Relaxed structures from a DFT study of gaseous SbH2(SMe); name: dihydrido(methanethiolato)antimony

They can include metastable forms and fragments. An ion may have rearranged or come apart. Learned potentials proposed many of the starting structures.

The neutral form of SbH2(SMe) (1 C, 5 H, 1 S and 1 Sb atoms, singlet), relaxed in ωB97X-D3(BJ):
8
pbc="F F F"
Sb -1.95 -0.494 -0.675
H -1.716 -0.953 0.951
H -1.839 1.154 -0.25
C 1.156 0.126 0.109
S 0.346 -0.705 -1.282
H 0.929 -0.381 1.046
H 0.843 1.169 0.171
H 2.231 0.085 -0.07

The cation of SbH2(SMe) (1 C, 5 H, 1 S and 1 Sb atoms, charge +1, doublet), relaxed in ωB97X-D3(BJ):
8
pbc="F F F"
Sb 0.799 0.481 -1.765
H 1.567 -0.848 -2.472
H 1.926 0.732 -0.526
C -0.869 0.013 1.074
S -0.55 -0.976 -0.385
H -1.224 -0.667 1.849
H 0.021 0.549 1.398
H -1.67 0.717 0.828

The anion of SbH2(SMe) (1 C, 5 H, 1 S and 1 Sb atoms, charge -1, doublet), relaxed in ωB97X-D3(BJ):
8
pbc="F F F"
Sb -1.954 -1.01 -0.85
H -1.477 -1.363 0.753
H -1.959 0.671 -0.543
C 1.093 0.412 0.235
S 0.883 -0.594 -1.259
H 0.816 -0.153 1.131
H 0.463 1.307 0.197
H 2.135 0.73 0.337

The neutral form of SbH(SMe) (1 C, 4 H, 1 S and 1 Sb atoms, doublet), relaxed in ωB97X-D3(BJ):
7
pbc="F F F"
Sb -1.323 -0.475 -1.571
H -0.768 -1.575 -2.747
C 0.379 0.501 0.965
S 0.733 -0.639 -0.4
H 1.261 0.52 1.605
H 0.191 1.51 0.595
H -0.473 0.158 1.552

The cation of SbH(SMe) (1 C, 4 H, 1 S and 1 Sb atoms, charge +1, singlet), relaxed in ωB97X-D3(BJ):
7
pbc="F F F"
Sb -1.313 -0.934 -1.386
H -0.585 -1.479 -2.82
C 0.336 0.539 0.976
S 0.693 -0.177 -0.654
H 0.957 0.012 1.699
H 0.628 1.588 0.936
H -0.715 0.451 1.248

The anion of SbH(SMe) (1 C, 4 H, 1 S and 1 Sb atoms, charge -1, singlet), relaxed in ωB97X-D3(BJ):
7
pbc="F F F"
Sb -0.62 -1.799 -1.363
H -0.019 -0.835 -2.664
C 0.061 0.643 0.846
S 0.904 -0.869 0.295
H 0.624 1.082 1.678
H 0.004 1.366 0.031
H -0.954 0.412 1.177
